Relaxed surfaces of PbGa7O9F7 (P2)

Miller indices refer to the conventional cell with roughly a = 6.7 Å, b = 6.8 Å, c = 5.9 Å, beta = 90.3°. A slab's termination, or an adsorbate's site, needn't be the most stable one. Unless it was free, the lattice is the bulk crystal's, which may come from another functional.

A (100) slab (14 F, 14 Ga, 18 O and 2 Pb atoms), relaxed in r2SCAN+rVV10 with the first 20 atoms held:
48
Lattice="5.9524 0 0 0 6.5925 0 0 0 27.3074" pbc="T T F"
Ga 1.582 6.584 11.81
O 0.067 1.101 12.038
F 3.044 1.355 12.038
Ga 0.067 3.009 12.038
Ga 3.044 3.559 12.038
F 0.067 5.25 12.038
O 3.044 5.436 12.038
Ga 4.506 6.584 12.266
O 1.557 3.292 13.184
F 4.536 3.296 13.364
F 1.728 0.041 13.943
O 4.394 6.554 14.147
Ga 1.546 3.204 15.07
Ga 3.066 0.282 15.405
O 0.09 1.994 15.405
O 3.066 2.139 15.405
O 0.09 4.427 15.405
F 3.066 4.601 15.405
Pb 0.09 6.495 15.405
Ga 4.586 3.204 15.739
F 1.713 6.586 7.224
O 4.319 6.445 7.434
Pb 0.025 6.462 8.541
Ga 3.012 0.232 8.622
O 3.053 2.142 8.58
O 0.086 4.348 8.574
O 0.075 1.983 8.688
Ga 1.527 3.167 8.742
F 3.004 4.528 8.8
Ga 4.58 3.163 9.029
O 1.652 6.572 9.907
F 4.396 0.063 10.195
F 1.56 3.282 10.708
O 4.537 3.289 10.898
O 1.753 6.556 16.687
F 4.39 0.012 16.877
F 1.598 3.322 17.274
O 4.557 3.319 17.624
Ga 1.638 0.019 18.546
F 0.094 5.3 18.657
Ga 4.579 0.024 18.815
F 3.122 1.35 18.8
Ga 0.122 3.075 18.796
Ga 3.091 3.573 18.85
O 0.12 1.088 18.908
O 3.11 5.543 19.05
O 1.588 3.331 19.802
F 4.597 3.317 20.064

A (332) slab (56 F, 56 Ga, 72 O and 8 Pb atoms), relaxed in r2SCAN+rVV10 with the first 96 atoms held:
192
Lattice="9.4233 0 0 0.114 20.1509 0 0 0 27.2143" pbc="T T F"
Ga 4.372 5.803 11.367
Ga 9.097 5.797 11.38
O 5.489 7.286 11.416
Ga 2.546 10.799 11.383
Ga 7.122 10.843 11.423
F 1.322 12.495 11.415
F 5.999 12.512 11.383
F 5.567 17.534 11.421
F 0.923 17.729 11.384
O 1.408 2.352 11.544
O 6.099 2.362 11.526
O 0.672 7.401 11.537
O 8.472 4.016 11.56
Pb 9.407 15.753 11.608
O 3.115 19.124 11.583
O 7.828 19.124 11.583
Ga 2.028 0.571 11.68
O 3.704 4.108 11.725
O 3.16 9.001 11.674
F 7.9 8.987 11.7
F 8.273 13.868 11.656
F 3.686 14.036 11.67
Ga 4.827 15.69 11.728
Ga 6.722 0.559 11.825
Ga 2.34 3.398 12.814
Ga 7.186 3.355 12.775
F 1.216 5.067 12.775
F 5.962 5.05 12.807
F 0.784 10.09 12.813
F 5.563 10.284 12.776
Ga 4.429 18.503 12.771
Ga 9.127 18.509 12.759
O 0.82 19.992 12.807
O 1.43 15.068 12.917
O 6.162 15.058 12.936
O 5.427 20.107 12.928
F 3.49 6.424 13.047
Pb 4.624 8.308 12.999
O 3.045 11.68 12.974
O 7.756 11.68 12.974
O 3.803 16.722 12.951
F 3.117 1.543 13.092
O 7.801 1.556 13.066
F 8.327 6.591 13.062
Ga 9.468 8.246 13.119
Ga 6.783 13.277 13.071
O 8.459 16.814 13.117
Ga 2.053 13.266 13.217
F 5.425 2.645 14.204
F 0.78 2.84 14.167
Ga 4.344 11.065 14.15
Ga 9.069 11.058 14.162
O 5.461 12.548 14.198
Ga 2.517 16.061 14.166
Ga 7.094 16.105 14.205
F 1.294 17.757 14.198
F 5.97 17.773 14.166
O 1.379 7.614 14.327
O 6.071 7.623 14.309
O 8.444 9.278 14.343
O 0.644 12.662 14.319
Pb 9.264 0.864 14.391
O 2.973 4.235 14.365
O 7.685 4.235 14.366
F 8.245 19.13 14.439
Ga 4.685 0.801 14.511
Ga 2 5.833 14.462
O 3.676 9.369 14.508
F 7.872 14.249 14.483
O 3.132 14.263 14.457
F 3.658 19.298 14.453
Ga 6.694 5.821 14.608
Ga 8.984 3.62 15.542
Ga 4.286 3.614 15.554
O 0.678 5.103 15.59
Ga 7.158 8.616 15.557
Ga 2.311 8.66 15.597
F 1.187 10.329 15.558
F 5.934 10.312 15.589
F 0.756 15.351 15.596
F 5.535 15.546 15.559
O 1.288 0.179 15.7
O 6.02 0.169 15.718
O 3.661 1.833 15.734
O 5.284 5.218 15.711
O 7.772 6.818 15.849
F 3.462 11.686 15.83
F 8.298 11.853 15.845
Pb 4.595 13.57 15.782
O 3.016 16.941 15.757
O 7.728 16.942 15.757
O 8.316 1.925 15.9
F 3.089 6.805 15.875
Ga 9.439 13.507 15.902
Ga 6.754 18.539 15.854
Ga 2.025 18.527 15.999
F 5.409 19.831 6.745
F 8.979 16.9 6.777
O 7.951 1.542 7.147
O 2.947 1.566 7.068
Pb 4.782 17.668 7.167
O 6.505 4.589 7.324
F 0.877 19.688 7.265
O 1.586 4.683 7.361
Ga 6.891 2.851 7.661
Ga 2.084 2.956 7.786
Ga 4.193 0.613 7.941
Ga 0.188 18.055 7.921
F 4.189 9.555 7.989
Ga 9.005 0.712 8.375
O 5.443 1.953 8.487
F 0.705 12.352 8.469
F 6.129 7.288 8.583
Pb 9.41 10.237 8.625
F 5.504 12.297 8.593
O 3.326 14.315 8.559
O 3.806 19.082 8.595
Ga 6.986 5.537 8.747
O 7.796 14.114 8.665
O 6.276 17.246 8.678
O 1.657 17.274 8.726
O 0.707 2.182 8.808
Ga 2.232 5.524 8.838
F 1.289 7.264 8.758
O 8.433 19.142 8.781
O 3.25 3.866 8.995
Ga 2.159 15.5 9.127
F 7.916 3.713 9.171
Ga 4.86 10.645 9.167
Ga 6.917 15.561 9.239
Ga 8.971 13.192 9.719
Ga 4.324 13.423 9.82
Ga 2.664 18.461 9.91
O 7.923 6.518 10.038
O 1.561 9.811 10.048
O 0.768 14.685 9.977
Ga 7.2 18.357 9.987
F 1.364 19.919 9.991
F 0.854 4.866 10.1
F 5.639 4.994 10.065
O 3.153 6.518 10.134
O 6.198 9.769 10.112
F 6.05 19.937 10.134
F 3.395 1.148 10.231
Pb 4.612 2.895 10.206
O 8.352 11.484 10.15
O 3.736 11.649 10.19
O 5.48 14.883 10.19
O 8.071 16.627 10.25
F 8.3 1.334 10.271
Ga 6.743 7.982 10.279
Ga 9.426 2.889 10.393
Ga 2.035 8.039 10.439
F 3.296 16.56 10.355
F 5.331 7.959 16.649
F 0.857 8.099 16.778
Ga 9.12 16.362 16.789
Ga 2.502 0.977 16.895
Ga 7.011 1.109 16.906
O 1.371 12.884 17.006
Ga 4.47 6.119 17.12
O 0.673 17.797 17.097
O 5.572 17.833 17.089
F 3.57 4.406 17.207
Pb 9.245 6.245 17.166
O 7.603 9.327 17.198
O 8.545 14.577 17.192
Ga 4.175 16.685 17.167
F 8.364 4.226 17.255
O 2.811 9.519 17.261
Ga 1.807 11.102 17.321
O 6.188 12.695 17.266
O 3.132 19.43 17.272
F 7.881 19.633 17.298
O 3.863 14.619 17.416
Ga 6.543 10.864 17.453
F 1.576 2.298 17.606
F 6.095 2.317 17.764
Ga 4.327 8.799 18.138
Ga 2.43 13.823 18.239
Ga 7.567 13.46 18.263
O 0.1 10.749 18.399
O 8.31 11.585 18.422
O 4.014 7.055 18.559
O 5.315 10.182 18.595
Ga 8.605 8.996 18.7
F 2.913 12.038 18.682
F 3.359 16.742 18.721
O 8.998 7.188 18.907
F 1.37 14.603 19.355
F 7.168 14.098 19.812
F 7.942 9.336 20.267

A (100) slab (21 F, 21 Ga, 27 O and 3 Pb atoms), relaxed in r2SCAN+rVV10 with the first 28 atoms held:
72
Lattice="5.9524 0 0 0 6.5925 0 0 0 34.0405" pbc="T T F"
O 1.557 3.292 13.184
F 4.536 3.296 13.364
F 1.728 0.041 13.943
O 4.394 6.554 14.147
Ga 1.546 3.204 15.07
Ga 3.066 0.282 15.405
O 0.09 1.994 15.405
O 3.066 2.139 15.405
O 0.09 4.427 15.405
F 3.066 4.601 15.405
Pb 0.09 6.495 15.405
Ga 4.586 3.204 15.739
O 1.738 6.554 16.662
F 4.404 0.041 16.866
F 1.596 3.296 17.445
O 4.575 3.292 17.625
Ga 1.627 6.584 18.543
O 0.112 1.101 18.771
F 3.089 1.355 18.771
Ga 0.112 3.009 18.771
Ga 3.089 3.559 18.771
F 0.112 5.25 18.771
O 3.089 5.436 18.771
Ga 4.551 6.584 18.999
O 1.602 3.292 19.917
F 4.581 3.296 20.097
F 1.773 0.041 20.676
O 4.439 6.554 20.88
F 1.7 0.005 7.185
O 4.299 6.446 7.392
Pb 0.007 6.474 8.493
Ga 3.001 0.256 8.578
O 3.048 2.155 8.583
O 0.077 4.365 8.609
O 0.062 1.994 8.68
Ga 1.519 3.179 8.789
F 3.008 4.538 8.821
Ga 4.573 3.174 9.061
O 1.641 6.588 9.852
F 4.4 0.073 10.179
F 1.557 3.265 10.731
O 4.539 3.271 10.928
Ga 1.563 6.574 11.72
F 3.023 1.354 12.033
F 0.067 5.239 12.025
O 3.02 5.43 12.022
O 0.078 1.096 12.078
Ga 0.046 2.972 12.107
Ga 3.067 3.573 12.091
Ga 4.495 6.583 12.222
Ga 1.584 3.222 21.856
Ga 3.102 0.308 22.088
O 0.113 1.989 22.143
O 3.123 2.143 22.109
O 0.097 4.448 22.06
F 3.11 4.625 22.101
Pb 0.148 6.498 22.111
Ga 4.614 3.229 22.469
O 1.814 6.562 23.397
F 4.443 0.02 23.589
F 1.603 3.358 23.948
O 4.61 3.38 24.35
Ga 1.708 0.062 25.25
F 0.164 5.345 25.388
Ga 4.647 0.075 25.507
F 3.189 1.399 25.491
Ga 0.201 3.115 25.485
O 0.189 1.138 25.605
Ga 3.192 3.636 25.612
O 3.181 5.597 25.788
O 1.664 3.374 26.497
F 4.691 3.356 26.793
